Relaxed point defects in NbCoAs (Pnma)

Each is one defect in a periodic cell, named by the atoms that it adds and removes. Nearby atoms may have rearranged, and its site needn't be the most stable one. Unless it was free, the lattice is the bulk crystal's, which may come from another functional.

One interstitial H atom (As16Co16HNb16, net moment 12.6 μB), relaxed in r2SCAN with the lattice free:
49
Lattice="6.3086 0 7.1523 6.3132 0 -7.1564 -6.3109 7.4303 0.0021" pbc="T T T"
As 4.545 2.787 -6.297
Nb 6.444 0.931 -5.941
Nb 3.267 4.645 -4.827
As 1.388 6.504 -4.438
Co 5.395 2.773 -4.063
Co -0.917 6.503 -4.045
Co 7.236 0.934 -3.109
Co 0.929 4.645 -3.102
As 4.911 4.645 -2.791
As 4.925 0.929 -2.719
As -1.381 4.645 -2.717
Nb 3.034 2.791 -2.358
Nb -3.275 6.509 -2.366
Nb 3.034 6.5 -2.358
Nb -0.128 2.783 -1.224
Nb 6.174 2.769 -1.227
Nb -0.128 6.508 -1.224
As 1.771 0.932 -0.872
As 8.081 0.929 -0.874
As 1.763 4.645 -0.867
Co 4.072 0.924 -0.48
Co 10.383 0.936 -0.482
Co -2.207 4.645 -0.477
Co 4.085 4.645 -0.473
H 5.711 4.645 -0.523
Co 2.229 2.787 0.468
Co 8.535 2.792 0.456
Co -4.087 6.498 0.46
Co 2.229 6.504 0.468
As 4.525 2.76 0.889
As -1.768 6.504 0.86
As 4.525 6.531 0.889
Nb 6.442 0.929 1.214
Nb 0.131 4.645 1.221
Nb 6.451 4.645 1.227
Nb 3.277 0.918 2.357
Nb 9.588 0.943 2.355
Nb 3.28 4.645 2.355
As 1.388 2.79 2.711
As 7.696 2.786 2.714
As 1.388 6.501 2.711
Co 5.392 2.788 3.107
Co -0.919 6.518 3.094
Co 7.234 0.926 4.045
Co 0.915 4.645 4.066
As 4.922 0.932 4.435
Nb 3.033 2.781 4.786
Nb -0.139 6.521 5.93
As 1.819 4.645 6.27
